Relaxed crystal structures

CuInTeS (Cc), relaxed in r2SCAN:
{"group": "Cc", "cell": {"a": 8.302, "b": 8.303, "c": 7.202, "beta": 125.1}, "sites": [["Cu", "4a", 0.143, 0.9027, 0], ["In", "4a", 0.6, 0.8606, -0.0006], ["Te", "4a", 0.7635, 0.857, 0.7509], ["S", "4a", 0.2299, 0.8879, 0.7485]]}
